Relaxed point defects in BaBi2O6 (P-31m)

Each is one defect in a periodic cell, named by the atoms that it adds and removes. Nearby atoms may have rearranged, and its site needn't be the most stable one. Unless it was free, the lattice is the bulk crystal's, which may come from another functional.

One interstitial Sr atom (Ba12Bi24O72Sr, charge +2), relaxed in r2SCAN:
109
Lattice="11.2119 0 -5.7806 -5.606 9.7098 -5.7806 5.606 9.7098 5.7806" pbc="T T T"
Bi 5.625 6.449 -8.651
Bi 8.406 8.086 -8.666
Bi 2.802 11.319 -8.674
Bi 8.407 11.328 -8.384
O 9.505 2.987 -7.46
O 6.284 4.839 -7.465
O 3.9 6.738 -7.452
O 9.492 6.698 -7.48
O 1.094 7.777 -7.479
O 6.676 7.868 -7.478
O 1.017 11.523 -7.503
O 3.852 12.717 -7.488
O 6.272 14.558 -7.471
O 9.055 9.645 -7.355
O 3.366 9.697 -7.428
O 6.621 11.604 -7.362
O 9.537 12.737 -7.359
O 9.521 16.518 -7.423
Ba 2.808 4.918 -5.816
Ba 8.414 4.852 -5.782
Ba 0.326 9.516 -5.785
Ba 5.558 9.677 -5.752
Ba 8.407 14.628 -5.751
O 10.196 1.81 -4.062
O 7.354 2.999 -4.084
O 10.581 4.847 -4.107
O 4.937 4.851 -4.091
O 7.366 6.7 -4.099
O 1.692 6.807 -4.143
O 4.523 7.819 -4.12
O -1.06 7.925 -4.06
O 10.145 7.853 -4.079
O 2.214 9.733 -4.085
O 7.725 9.713 -4.09
O 10.154 11.536 -4.084
O 4.531 11.562 -4.082
O 1.707 12.694 -4.105
O 7.353 12.728 -4.092
O 4.924 14.548 -4.101
O 10.554 14.566 -4.082
O 7.312 16.445 -4.118
O 10.118 17.482 -4.095
O -3.505 9.794 -3.991
O -1.118 11.484 -3.983
O -3.781 12.707 -3.988
Bi 5.61 3.245 -2.898
Bi 11.207 3.244 -2.888
Bi 0.009 6.478 -2.892
Bi 5.636 6.472 -2.919
Bi 11.183 6.47 -2.864
Bi 2.824 8.106 -2.894
Bi 8.411 8.11 -2.892
Bi 13.994 8.107 -2.889
Bi 8.408 11.329 -2.896
Bi 2.813 11.359 -2.867
Bi 0.005 12.949 -2.883
Bi 5.621 12.938 -2.896
Bi 11.198 12.938 -2.892
Bi 5.587 16.159 -2.919
Bi 8.41 17.777 -2.896
O 3.508 0.085 -1.796
O 1.124 1.778 -1.797
O 3.781 3.001 -1.798
O 0.735 4.83 -1.73
O 6.238 4.848 -1.678
O 9.46 6.71 -1.678
O 3.934 6.774 -1.697
O 12.295 7.82 -1.664
O 6.674 7.86 -1.709
O 3.429 9.722 -1.669
O 9.095 9.717 -1.699
O 14.6 9.734 -1.694
O 6.666 11.54 -1.704
O 1.064 11.569 -1.687
O 12.288 11.569 -1.701
O 3.88 12.739 -1.686
O 9.46 12.735 -1.702
O 0.669 14.583 -1.702
O 6.271 14.567 -1.71
O 3.882 16.454 -1.676
O 1.058 17.639 -1.727
O 1.135 7.773 -1.642
Sr 2.809 1.627 -0.002
Ba 8.403 4.853 -0.003
Ba 2.801 5.244 -0.003
Ba 16.496 9.521 -0.002
Ba 0.055 9.682 0.03
Ba 5.554 9.685 -0.036
Ba 11.259 9.678 -0.035
Ba 2.802 14.569 -0.004
O 4.471 7.773 1.639
O 7.76 9.645 1.574
O 13.452 9.697 1.638
O 10.194 11.604 1.575
O 7.278 12.733 1.571
O 4.874 4.83 1.722
O 7.332 6.691 1.701
O 1.675 6.771 1.694
O 10.136 7.86 1.684
O 2.177 9.72 1.667
O 4.546 11.559 1.691
O 1.725 12.731 1.678
O 4.936 14.582 1.698
O 1.73 16.448 1.673
Bi 8.41 11.329 2.599
Bi 5.598 6.479 2.887
Bi 8.413 8.086 2.882
Bi 2.793 11.358 2.865
Bi 5.602 12.948 2.88
